Relaxed point defects in OsRe23Al24Si24 (Amm2)

Each is one defect in a periodic cell, named by the atoms that it adds and removes. Nearby atoms may have rearranged, and its site needn't be the most stable one. Unless it was free, the lattice is the bulk crystal's, which may come from another functional.

One interstitial H atom (Al24HOsRe23Si24), relaxed in r2SCAN with the lattice free:
73
Lattice="0.006 9.0038 -0.0034 -0.0032 -4.4989 -7.9532 -13.5663 -18.0106 -15.9035" pbc="T T T"
Al -11.307 -18.016 -20.529
Al -11.308 -13.515 -20.533
Si -11.313 -15.767 -19.164
Si -11.316 -11.266 -19.168
Re -9.05 -15.763 -17.919
Re -11.315 -13.513 -17.878
Re -13.56 -11.261 -17.926
Re -9.044 -11.248 -17.93
Re -11.3 -9.013 -17.875
H -7.956 -12.354 -17.023
Al -11.316 -15.771 -16.551
Si -9.184 -13.652 -16.58
Al -11.306 -11.261 -16.557
Si -9.041 -9.014 -16.645
Al -9.042 -11.259 -15.261
Si -11.345 -13.509 -15.169
Si -11.288 -9.015 -15.191
Si -6.786 -8.972 -15.168
Al -9.037 -6.806 -15.244
Si -6.764 -4.503 -15.178
Re -9.061 -13.519 -13.963
Re -11.313 -11.258 -13.896
Re -6.782 -11.251 -13.905
Re -9.049 -9.017 -13.937
Re -11.314 -6.773 -13.894
Re -6.78 -6.749 -13.892
Si -9.043 -11.266 -12.663
Si -9.045 -6.76 -12.659
Si -4.511 -6.75 -12.661
Si -4.52 -2.245 -12.658
Al -6.783 -9.004 -12.576
Al -6.782 -4.488 -12.589
Al -9.049 -9.019 -11.288
Al -4.524 -8.999 -11.283
Al -9.041 -4.508 -11.296
Al -4.519 -4.497 -11.288
Si -6.756 -6.728 -11.231
Si -6.778 -2.252 -11.214
Re -4.517 -6.75 -9.97
Re -4.525 -2.244 -9.971
Re -6.782 -8.997 -9.915
Re -6.784 -4.494 -9.929
Re -2.26 -4.5 -9.918
Re -2.256 0.002 -9.927
Si -4.52 -4.495 -8.686
Si -4.509 0.002 -8.685
Al -6.683 -6.658 -8.571
Al -6.778 -2.243 -8.605
Al -2.261 -2.249 -8.606
Al -2.245 2.252 -8.61
Al -4.482 -6.757 -7.294
Al -0.006 -2.262 -7.309
Al -4.519 -2.248 -7.31
Al 0.002 2.259 -7.31
Si -2.279 -4.5 -7.239
Si -2.258 0 -7.233
Re -4.518 -4.5 -5.99
Re -4.508 0 -5.992
Re -0.005 -0.002 -5.992
Os 0 4.499 -5.988
Re -2.25 -2.259 -5.944
Re -2.243 2.26 -5.942
Si -0.006 -2.228 -4.699
Si 0 2.221 -4.698
Al -2.262 0 -4.624
Al -2.264 4.502 -4.63
Si -2.256 -2.254 -3.256
Al -0.002 -0.003 -3.331
Si -2.259 2.253 -3.256
Al -0.007 4.497 -3.336
Re 0.002 2.248 -2.02
Si -0.001 -0.004 -0.754
Si -0.008 4.497 -0.735
